Relaxed structures from a DFT study of an O vacancy near the interface of SiO2 on Si(001) (model 2)

They can include metastable forms and reference structures, such as a clean host or a free molecule. Learned potentials proposed many of the starting structures, and made any amorphous part.

A reaction's end (H8O84Si167), relaxed in r2SCAN:
259
Lattice="12.1738 0 0 0 12.1738 0 0.0833 -0.0539 29.9199" pbc="T T T"
H 12.114 8.202 0.038
Si 9.033 6.909 0.108
Si 7.001 10.741 0.53
O 7.84 7.913 0.6
Si 4.094 5.259 0.659
Si 0.92 0.41 0.812
O 8.592 5.552 0.876
Si 11.131 7.743 1.035
H 3.54 1.236 1.094
Si 10.047 3.004 1.096
O 3.884 6.815 1.05
O 2.035 11.427 1.133
Si 4.927 1.765 1.196
Si 0.005 4.091 1.221
Si 10.888 11.644 1.241
Si 7.316 8.813 1.895
O 2.99 9.108 1.874
Si 6.14 0.051 2.206
Si 8.721 4.6 2.208
Si 1.127 2.334 2.293
Si 4.736 3.761 2.353
Si 12.038 6.078 2.438
Si 3.54 7.657 2.407
Si 10.975 9.642 2.43
Si 2.504 10.568 2.445
Si 9.915 1.145 2.484
Si 6.734 4.278 3.523
Si 5.59 7.998 3.494
Si 7.923 0.656 3.633
Si 9.021 9.177 3.595
Si 4.345 11.5 3.61
Si 2.957 3.005 3.668
Si 1.786 6.68 3.684
Si 10.262 5.466 3.801
Si 0.62 10.214 3.805
Si 11.644 1.81 3.873
Si 6.128 6.127 4.892
Si 3.678 1.167 4.973
Si 7.308 2.48 4.982
Si 2.389 4.842 5.036
Si 9.636 7.351 5.036
Si 4.944 9.715 5.007
Si 8.489 10.983 5.005
Si 10.968 3.661 5.144
Si 0.047 12.098 5.119
Si 1.219 8.431 5.155
Si 5.49 1.831 6.348
Si 4.289 5.48 6.302
Si 1.894 0.558 6.412
Si 9.114 3.034 6.42
Si 7.858 6.703 6.402
Si 11.502 7.886 6.427
Si 3.105 9.092 6.394
Si 6.707 10.357 6.403
Si 10.335 11.533 6.396
Si 0.617 4.271 6.475
Si 6.104 0.012 7.739
Si 4.886 3.661 7.715
Si 3.684 7.273 7.743
Si 9.745 1.191 7.757
Si 1.253 2.398 7.764
Si 8.507 4.873 7.764
Si 12.148 6.089 7.814
Si 7.286 8.53 7.771
Si 10.944 9.727 7.781
Si 2.491 10.918 7.772
Si 7.931 0.582 9.114
Si 11.592 1.776 9.118
Si 3.073 3.035 9.114
Si 6.696 4.248 9.126
Si 1.84 6.713 9.123
Si 5.471 7.916 9.135
Si 9.119 9.118 9.13
Si 0.63 10.331 9.116
Si 4.3 11.57 9.123
Si 10.328 5.459 9.157
Si 3.678 1.204 10.497
Si 7.301 2.389 10.471
Si 10.957 3.597 10.469
Si 2.453 4.873 10.46
Si 6.114 6.099 10.48
Si 9.742 7.316 10.499
Si 1.239 8.535 10.513
Si 4.883 9.757 10.498
Si 8.541 10.945 10.499
Si 0.035 12.133 10.516
Si 9.132 2.957 11.822
Si 0.616 4.247 11.797
Si 4.288 5.48 11.82
Si 1.873 0.565 11.887
Si 5.498 1.788 11.874
Si 7.927 6.728 11.861
Si 11.563 7.936 11.867
Si 3.058 9.185 11.877
Si 6.711 10.366 11.852
Si 10.381 11.502 11.882
Si 8.525 4.823 13.103
Si 12.15 6.069 13.146
Si 3.711 7.333 13.149
Si 9.729 1.134 13.225
Si 1.263 2.441 13.155
Si 4.92 3.657 13.182
Si 7.371 8.599 13.233
Si 11.003 9.721 13.339
Si 6.051 12.125 13.276
Si 2.45 10.944 13.366
Si 1.835 6.731 14.398
Si 11.612 1.797 14.473
Si 3.103 3.036 14.512
Si 6.761 4.265 14.534
Si 10.298 5.424 14.48
Si 5.539 7.953 14.525
Si 7.887 0.515 14.614
Si 9.158 9.167 14.72
Si 0.622 10.348 14.791
Si 4.291 11.494 14.771
Si 2.577 4.975 15.717
Si 10.992 3.603 15.809
Si 6.383 6.196 15.828
Si 7.419 2.447 15.863
Si 9.432 7.112 15.883
Si 12.164 0.15 16.047
Si 3.691 1.283 15.975
Si 1.202 8.345 15.991
Si 4.891 9.556 16.142
Si 8.505 10.983 16.181
O 7.899 6.647 16.446
Si 0.642 4.481 16.978
Si 4.269 6.012 17.062
Si 11.526 7.288 17.133
Si 5.592 1.98 17.214
Si 9.355 2.625 17.218
Si 10.106 0.294 17.274
Si 3.256 8.198 17.326
Si 1.822 0.917 17.362
O 12.153 5.854 17.62
Si 6.783 9.923 17.578
O 5.355 3.307 18.127
O 6.057 0.814 18.238
H 2.187 11.957 18.249
Si 1.508 3.005 18.541
O 11.398 8.111 18.522
O 9.111 3.397 18.675
Si 4.329 4.394 18.753
O 3.075 8.47 18.945
Si 6.036 11.586 19.029
O 2.935 3.616 19.073
O 9.918 10.166 19.172
O 8.912 7.826 19.435
Si 7.354 8.361 19.401
Si 10.477 11.665 19.429
Si 10.301 8.656 19.55
O 6.353 7.082 19.596
O 4.533 11.364 19.61
O 0.536 2.909 19.833
O 12.05 11.703 19.874
O 4.953 4.91 20.155
Si 8.92 3.198 20.281
O 7.045 11.695 20.298
O 7.889 1.978 20.522
Si 3.03 8.286 20.556
H 7.159 9.204 20.603
O 9.627 0.036 20.7
O 2.331 -0.023 20.81
Si 5.482 6.317 20.754
O 10.345 2.79 20.918
O 1.528 7.885 21.01
O 11.06 8.71 20.967
Si 3.677 11.252 20.973
Si 8.103 0.469 21.057
O 8.342 4.476 21.098
O 4.166 7.235 21.072
Si 11.919 2.719 21.218
O 3.322 9.709 21.249
Si 0.757 12.082 21.192
O 11.729 6.37 21.708
Si 0.073 7.897 21.715
O 0.211 1.292 21.818
O 6.404 5.947 22.05
O 4.571 11.74 22.219
O 0.081 3.845 22.308
O 0.63 10.934 22.297
H 7.911 0.362 22.507
Si 7.487 4.774 22.482
O 6.659 3.4 22.86
Si 11.868 5.29 22.892
O 0.09 8.592 23.198
O 8.629 7.605 23.303
H 9.413 8.159 23.351
H 7.899 8.185 23.547
Si 12.179 10.176 23.56
Si 4.56 0.017 23.762
O 4.918 1.583 23.759
O 10.527 5.326 23.765
O 0.926 5.822 23.775
O 10.649 10.689 23.765
Si 6.061 2.636 24.156
Si 9.108 4.812 24.331
O 3.09 11.904 24.381
O 9.364 3.194 24.569
O 5.657 11.404 24.64
O 8.155 10.606 24.754
O 3.122 5.251 24.945
O 6.255 8.876 24.931
O 0.896 10.503 24.879
O 7.211 1.83 24.985
O 5.526 6.354 24.963
Si 9.671 11.105 24.994
O 9.592 0.55 25.141
O 5.372 3.756 25.083
Si 1.539 5.424 25.192
Si 6.672 10.39 25.349
Si 8.782 1.942 25.402
Si 4.617 5.109 25.479
Si 2.327 10.998 25.474
O 0.87 4 25.627
O 8.912 5.487 25.823
Si 5.946 7.613 25.887
O 3.242 9.729 25.883
O 1.237 6.645 26.215
O 10.261 10.229 26.216
O 2.848 2.489 26.466
O 0.385 1.575 26.834
Si 1.319 2.923 26.757
O 7.26 7.289 26.763
O 4.745 7.919 26.916
O 2.104 11.798 26.857
O 8.903 2.279 26.977
O 6.627 10.514 26.977
H 3.558 2.584 27.111
O 4.581 5.162 27.099
Si 8.157 6.005 27.163
Si 3.648 9.028 27.294
O 11.946 8.508 27.484
O 7.182 4.792 27.648
Si 1.029 7.449 27.603
Si 11.078 9.893 27.56
Si 0.857 0.247 27.669
O 11.975 11.213 27.854
O 5.313 2.909 28.044
O 2.343 8.343 27.955
Si 5.66 4.503 28.096
O 5.484 0.293 28.247
O 1.154 3.692 28.152
O 4.366 10.073 28.316
O 9.085 6.501 28.418
Si 5.794 10.865 28.356
O 9.238 0.17 28.476
Si 8.883 1.753 28.49
O 0.87 6.281 28.735
O 9.951 9.802 28.745
Si 5.835 1.691 28.996
O 1.254 0.747 29.161
O 7.429 1.899 29.172
Si 1.281 4.794 29.304
O 9.871 2.642 29.406
O 5.449 5.121 29.566
Si 9.352 11.115 29.569
O 2.844 4.751 29.778

A reaction's end (H8O84Si167), relaxed in r2SCAN:
259
Lattice="12.1738 0 0 0 12.1738 0 0.0833 -0.0539 29.9199" pbc="T T T"
H 12.055 8.113 0.07
Si 9.054 6.961 0.368
Si 7.087 10.704 0.549
Si 4.131 5.206 0.656
Si 0.958 0.389 0.838
O 8.683 5.473 0.889
O 7.772 7.793 0.904
H 3.5 1.201 1.123
Si 10.096 2.979 1.11
O 3.813 6.739 1.072
Si 4.888 1.715 1.22
Si 0.048 4.096 1.236
Si 11.156 7.747 1.177
O 2.056 11.394 1.163
Si 10.949 11.621 1.306
O 2.96 9.062 1.892
Si 7.274 8.852 2.052
Si 6.152 0.018 2.204
Si 8.75 4.546 2.246
Si 1.137 2.321 2.313
Si 4.744 3.722 2.365
Si 3.515 7.612 2.422
Si 9.926 1.125 2.495
Si 12.052 6.044 2.507
Si 10.998 9.649 2.526
Si 2.513 10.531 2.472
Si 6.734 4.258 3.53
Si 5.54 7.995 3.549
Si 7.92 0.649 3.636
Si 4.353 11.47 3.618
Si 2.958 2.992 3.685
Si 1.786 6.657 3.735
Si 9.023 9.2 3.674
Si 10.256 5.444 3.842
Si 11.643 1.803 3.887
Si 0.642 10.214 3.865
Si 6.107 6.105 4.899
Si 3.665 1.143 4.973
Si 7.291 2.464 4.989
Si 4.898 9.702 5.047
Si 8.472 11.001 5.048
Si 2.379 4.814 5.064
Si 9.616 7.337 5.062
Si 0.035 12.1 5.147
Si 10.95 3.639 5.172
Si 1.205 8.412 5.194
Si 5.466 1.814 6.348
Si 4.271 5.461 6.316
Si 1.88 0.555 6.425
Si 9.086 3.017 6.431
Si 7.827 6.686 6.409
Si 11.475 7.873 6.444
Si 3.072 9.083 6.431
Si 6.676 10.348 6.415
Si 10.317 11.538 6.42
Si 0.596 4.255 6.492
Si 6.062 -0.001 7.741
Si 4.852 3.639 7.717
Si 9.707 1.184 7.772
Si 1.222 2.384 7.776
Si 8.465 4.855 7.766
Si 12.112 6.072 7.821
Si 3.65 7.251 7.751
Si 7.243 8.513 7.767
Si 10.904 9.715 7.784
Si 2.447 10.911 7.786
Si 7.883 0.572 9.111
Si 11.551 1.767 9.12
Si 3.034 3.026 9.116
Si 6.65 4.234 9.125
Si 10.282 5.445 9.15
Si 1.798 6.7 9.12
Si 5.429 7.899 9.131
Si 9.068 9.106 9.118
Si 0.582 10.321 9.115
Si 4.258 11.56 9.122
Si 3.626 1.189 10.487
Si 7.245 2.376 10.463
Si 10.901 3.585 10.46
Si 2.398 4.861 10.454
Si 6.05 6.081 10.473
Si 9.678 7.301 10.476
Si 1.181 8.52 10.5
Si 4.826 9.737 10.482
Si 8.478 10.928 10.481
Si 12.148 12.118 10.506
Si 9.071 2.949 11.806
Si 0.555 4.237 11.78
Si 4.22 5.472 11.816
Si 7.861 6.715 11.836
Si 11.491 7.924 11.834
Si 6.646 10.35 11.83
Si 1.814 0.548 11.859
Si 5.437 1.781 11.859
Si 2.998 9.171 11.855
Si 10.311 11.486 11.855
Si 1.205 2.423 13.117
Si 8.442 4.814 13.078
Si 12.054 6.056 13.109
Si 3.621 7.323 13.138
Si 9.657 1.116 13.189
Si 4.845 3.643 13.167
Si 7.294 8.58 13.201
Si 5.973 12.108 13.242
Si 10.916 9.701 13.301
Si 2.375 10.927 13.33
Si 11.553 1.77 14.412
Si 1.715 6.734 14.361
Si 3.024 3.022 14.49
Si 6.68 4.26 14.509
Si 10.206 5.416 14.45
Si 5.457 7.951 14.493
Si 7.809 0.493 14.565
Si 9.074 9.135 14.684
Si 0.537 10.321 14.732
Si 4.201 11.5 14.731
Si 10.907 3.571 15.726
Si 2.455 4.971 15.654
Si 7.328 2.418 15.805
Si 6.275 6.192 15.8
Si 9.327 7.092 15.869
Si 12.097 0.111 15.968
Si 3.596 1.27 15.964
Si 1.052 8.334 15.962
Si 4.785 9.57 16.081
Si 8.421 10.955 16.118
O 7.789 6.64 16.427
Si 0.526 4.459 16.909
Si 4.118 6.043 16.98
Si 9.301 2.521 17.097
Si 10.054 0.214 17.184
Si 5.507 1.991 17.176
Si 11.386 7.263 17.159
Si 3.111 8.247 17.238
Si 1.708 0.873 17.33
Si 6.664 9.981 17.507
O 12.045 5.824 17.575
O 5.24 3.352 18.03
H 2.087 11.907 18.202
O 6.012 0.892 18.255
Si 1.339 2.971 18.478
O 9.1 3.242 18.567
Si 4.139 4.389 18.615
O 11.198 7.986 18.597
O 2.862 8.635 18.819
O 2.795 3.543 18.957
Si 5.981 11.638 18.999
O 9.879 10.151 19.193
O 6.077 7.148 19.341
Si 7.127 8.412 19.305
Si 10.462 11.65 19.355
O 8.681 7.89 19.469
Si 10.127 8.621 19.606
O 4.489 11.44 19.61
O 0.354 2.984 19.771
O 12.035 11.701 19.808
O 4.671 4.973 20.02
Si 8.796 3.211 20.152
O 7.049 11.685 20.225
Si 2.789 8.434 20.425
O 7.809 1.99 20.537
Si 5.175 6.423 20.504
H 6.817 9.183 20.534
O 9.625 0.133 20.581
O 8.033 4.559 20.61
O 2.289 0.155 20.767
O 3.901 7.344 20.882
O 1.298 7.999 20.868
Si 3.593 11.36 20.949
Si 8.093 0.468 21
O 10.186 3.008 20.962
Si 0.708 -0.003 21.123
O 10.829 8.625 21.055
Si 11.772 2.808 21.185
O 3.126 9.83 21.154
O 12.214 1.343 21.716
O 6.099 6.081 21.778
Si 12.121 7.941 21.763
O 11.696 6.402 21.948
Si 7.352 5.068 21.995
O 0.673 11.028 22.236
O 4.496 11.777 22.215
O 12.207 3.86 22.314
H 7.946 0.292 22.445
O 8.491 5.986 22.693
O 6.898 3.733 22.817
Si 12.004 5.276 23.047
H 8.173 6.753 23.174
O 0.165 8.694 23.192
O 5.374 1.599 23.578
Si 0.195 10.274 23.561
Si 4.802 0.091 23.721
O 1.22 5.706 23.741
O 10.889 10.835 23.889
Si 6.421 2.755 24.02
O 10.863 5.267 24.186
O 5.913 11.367 24.47
O 3.42 12.1 24.565
O 7.705 2.009 24.686
H 8.368 4.726 24.659
O 8.368 10.583 24.747
O 1.235 10.564 24.772
O 5.763 6.307 24.905
O 6.492 8.834 24.893
O 3.38 5.191 25.009
O 5.617 3.678 25.074
Si 9.74 4.63 25.139
Si 9.863 11.036 25.114
Si 1.787 5.338 25.192
O 10.086 3.044 25.261
Si 6.867 10.363 25.28
O 9.777 0.44 25.473
Si 4.899 5.055 25.473
Si 2.612 11.047 25.494
Si 9.035 1.866 25.608
O 1.157 3.894 25.607
Si 6.235 7.552 25.829
O 3.534 9.752 25.837
O 1.395 6.536 26.218
O 10.408 10.028 26.253
O 9.699 5.431 26.563
O 7.617 7.149 26.569
O 0.564 1.5 26.817
O 2.996 2.39 26.824
Si 1.454 2.874 26.834
O 5.063 7.898 26.89
O 6.757 10.542 26.908
O 2.27 11.702 26.93
O 8.579 2.108 27.138
O 4.907 5.135 27.091
Si 3.909 8.979 27.224
H 3.714 2.822 27.296
Si 8.473 6.061 27.416
O 12.17 8.464 27.536
Si 1.243 7.394 27.587
Si 11.24 9.807 27.61
Si 1.003 0.183 27.684
O 2.599 8.258 27.831
O 12.092 11.169 27.832
O 7.458 4.869 27.864
O 5.62 2.928 28.127
O 1.06 3.712 28.148
O 5.623 0.286 28.244
Si 5.915 4.526 28.188
O 4.555 10.02 28.298
Si 5.954 10.858 28.317
O 9.334 0.096 28.559
Si 8.872 1.646 28.642
O 9.123 6.827 28.672
O 1.076 6.298 28.782
O 10.119 9.744 28.804
Si 5.927 1.646 29.083
O 1.312 0.711 29.189
Si 1.357 4.771 29.313
O 9.904 2.615 29.42
O 7.501 1.721 29.494
O 5.534 5.154 29.621
Si 9.472 11.03 29.631
O 2.944 4.618 29.708

A reaction's end (H8O84Si167), relaxed in r2SCAN:
259
Lattice="12.1738 0 0 0 12.1738 0 0.0833 -0.0539 29.9199" pbc="T T T"
H 12.046 8.112 0.067
Si 9.044 6.96 0.368
Si 7.084 10.7 0.547
Si 4.126 5.207 0.651
Si 0.954 0.39 0.836
O 8.687 5.465 0.878
O 7.762 7.778 0.924
H 3.496 1.199 1.129
Si 10.093 2.978 1.107
O 3.808 6.739 1.071
Si 4.883 1.714 1.22
Si 0.044 4.096 1.23
Si 11.148 7.748 1.175
O 2.053 11.395 1.161
Si 10.947 11.621 1.307
O 2.956 9.062 1.891
Si 7.268 8.852 2.058
Si 6.15 0.017 2.201
Si 8.747 4.546 2.241
Si 1.134 2.323 2.31
Si 4.741 3.723 2.361
Si 3.511 7.612 2.421
Si 9.923 1.125 2.494
Si 12.048 6.045 2.503
Si 10.994 9.648 2.526
Si 2.51 10.532 2.471
Si 6.731 4.26 3.526
Si 7.917 0.65 3.634
Si 5.534 7.997 3.551
Si 4.35 11.471 3.616
Si 2.955 2.993 3.682
Si 1.782 6.658 3.733
Si 9.02 9.201 3.675
Si 10.253 5.445 3.839
Si 11.64 1.804 3.885
Si 0.639 10.214 3.864
Si 6.105 6.105 4.898
Si 3.663 1.144 4.971
Si 7.289 2.466 4.986
Si 4.894 9.704 5.048
Si 8.47 11.003 5.047
Si 2.376 4.815 5.062
Si 9.614 7.337 5.061
Si 0.033 12.101 5.146
Si 10.948 3.64 5.17
Si 1.203 8.412 5.192
Si 5.465 1.815 6.345
Si 4.269 5.461 6.314
Si 1.878 0.556 6.423
Si 9.084 3.018 6.429
Si 7.825 6.686 6.407
Si 11.473 7.874 6.443
Si 3.069 9.084 6.431
Si 6.674 10.349 6.414
Si 10.315 11.539 6.419
Si 0.594 4.256 6.491
Si 6.062 0 7.74
Si 4.851 3.64 7.715
Si 3.649 7.251 7.749
Si 9.706 1.185 7.772
Si 1.22 2.386 7.775
Si 8.464 4.856 7.764
Si 12.11 6.073 7.82
Si 7.243 8.513 7.766
Si 10.903 9.716 7.783
Si 2.446 10.912 7.785
Si 7.883 0.572 9.111
Si 11.55 1.768 9.119
Si 3.034 3.026 9.115
Si 6.65 4.233 9.124
Si 10.281 5.445 9.149
Si 1.798 6.701 9.119
Si 5.429 7.899 9.129
Si 9.068 9.106 9.117
Si 0.581 10.322 9.114
Si 4.258 11.56 9.12
Si 3.627 1.189 10.485
Si 7.245 2.375 10.463
Si 10.901 3.586 10.459
Si 2.399 4.862 10.452
Si 6.05 6.081 10.472
Si 9.677 7.301 10.477
Si 1.182 8.521 10.498
Si 4.827 9.738 10.48
Si 8.477 10.928 10.481
Si 12.149 12.119 10.505
Si 9.071 2.949 11.806
Si 0.555 4.238 11.777
Si 4.221 5.472 11.814
Si 7.86 6.714 11.837
Si 11.492 7.925 11.833
Si 6.645 10.35 11.829
Si 1.817 0.548 11.858
Si 5.437 1.781 11.859
Si 3 9.172 11.853
Si 10.311 11.486 11.855
Si 1.207 2.423 13.113
Si 8.441 4.813 13.079
Si 12.057 6.057 13.108
Si 3.624 7.324 13.137
Si 9.658 1.117 13.189
Si 4.846 3.644 13.166
Si 7.292 8.579 13.202
Si 5.972 12.107 13.242
Si 10.919 9.701 13.301
Si 2.379 10.926 13.33
Si 11.558 1.769 14.407
Si 10.208 5.416 14.447
Si 1.72 6.734 14.359
Si 3.024 3.023 14.488
Si 6.68 4.258 14.512
Si 5.457 7.951 14.498
Si 7.808 0.492 14.563
Si 9.075 9.134 14.681
Si 0.541 10.321 14.731
Si 4.204 11.497 14.735
Si 10.915 3.571 15.719
Si 2.459 4.972 15.654
Si 7.326 2.414 15.809
Si 6.278 6.191 15.802
Si 9.329 7.092 15.866
Si 12.104 0.112 15.965
Si 3.597 1.273 15.961
Si 1.06 8.334 15.959
Si 4.787 9.567 16.093
Si 8.423 10.954 16.114
O 7.793 6.639 16.428
Si 0.529 4.464 16.908
Si 4.123 6.039 16.985
Si 9.308 2.517 17.082
Si 10.058 0.212 17.174
Si 5.502 1.989 17.183
Si 11.392 7.267 17.15
Si 1.712 0.879 17.33
Si 3.111 8.238 17.251
Si 6.674 9.981 17.511
O 12.044 5.827 17.577
O 5.24 3.349 18.04
H 2.093 11.915 18.204
O 5.987 0.883 18.263
Si 1.343 2.978 18.477
O 9.12 3.235 18.554
Si 4.145 4.392 18.627
O 11.209 8.003 18.584
O 2.845 8.599 18.837
O 2.795 3.553 18.969
Si 5.977 11.629 19.007
O 9.877 10.16 19.198
O 6.091 7.152 19.342
Si 7.142 8.414 19.31
Si 10.462 11.661 19.348
O 8.698 7.885 19.485
Si 10.14 8.632 19.598
O 4.488 11.404 19.618
O 0.348 2.992 19.764
O 12.034 11.711 19.8
O 4.684 4.978 20.028
Si 8.796 3.212 20.134
O 7.045 11.691 20.233
Si 2.791 8.406 20.445
O 7.808 1.997 20.525
Si 5.204 6.423 20.516
H 6.836 9.188 20.536
O 9.624 0.147 20.571
O 8.023 4.565 20.566
O 2.289 0.149 20.767
O 3.931 7.345 20.903
O 1.311 7.932 20.906
Si 8.092 0.477 20.997
O 10.182 3.026 20.96
O 10.846 8.623 21.047
Si 3.584 11.341 20.954
Si 0.706 0.002 21.119
Si 11.769 2.815 21.178
O 3.094 9.818 21.16
O 12.214 1.351 21.709
O 6.15 6.084 21.773
Si 12.121 7.936 21.782
Si 7.39 5.057 21.988
O 11.614 6.414 21.995
H 9.235 6.29 22.2
O 0.657 11.03 22.227
O 4.487 11.759 22.219
O 12.21 3.874 22.301
H 7.954 0.309 22.444
O 8.543 5.905 22.746
O 6.916 3.74 22.82
Si 11.993 5.268 23.068
O 0.166 8.701 23.199
O 5.376 1.605 23.55
Si 0.191 10.285 23.563
Si 4.802 0.097 23.717
O 1.21 5.72 23.737
O 10.886 10.843 23.891
Si 6.421 2.756 24.013
O 10.859 5.241 24.206
O 5.917 11.389 24.474
O 3.422 12.115 24.566
O 7.697 2.004 24.685
H 8.339 4.709 24.696
O 8.364 10.584 24.743
O 1.237 10.581 24.765
O 5.759 6.302 24.897
O 6.466 8.852 24.884
O 3.376 5.193 24.992
O 5.606 3.674 25.061
Si 9.857 11.036 25.116
Si 9.717 4.628 25.157
Si 1.786 5.343 25.187
O 10.072 3.043 25.284
Si 6.863 10.369 25.276
O 9.77 0.439 25.48
Si 4.894 5.056 25.464
Si 2.614 11.059 25.492
Si 9.021 1.861 25.616
O 1.157 3.896 25.595
Si 6.235 7.556 25.803
O 3.532 9.76 25.831
O 1.393 6.536 26.216
O 10.406 10.028 26.252
O 9.695 5.443 26.572
O 7.611 7.166 26.561
O 0.561 1.505 26.814
O 2.99 2.393 26.826
Si 1.449 2.879 26.828
O 5.058 7.891 26.869
O 6.761 10.549 26.906
O 2.269 11.709 26.929
O 8.553 2.098 27.144
O 4.889 5.121 27.083
Si 3.913 8.976 27.211
H 3.711 2.841 27.279
Si 8.46 6.08 27.41
O 12.171 8.468 27.534
Si 1.244 7.398 27.584
Si 11.239 9.809 27.608
Si 1 0.187 27.682
O 2.601 8.261 27.822
O 12.09 11.173 27.828
O 7.446 4.883 27.853
O 5.624 2.928 28.127
O 1.052 3.725 28.136
O 5.617 0.285 28.246
Si 5.908 4.528 28.18
O 4.559 10.014 28.289
Si 5.954 10.858 28.312
O 9.331 0.094 28.562
Si 8.861 1.642 28.646
O 9.102 6.844 28.672
O 1.077 6.304 28.781
O 10.121 9.745 28.804
Si 5.922 1.645 29.083
O 1.306 0.715 29.188
Si 1.353 4.775 29.308
O 9.896 2.614 29.418
O 7.494 1.713 29.505
O 5.525 5.157 29.613
Si 9.47 11.028 29.632
O 2.937 4.617 29.707
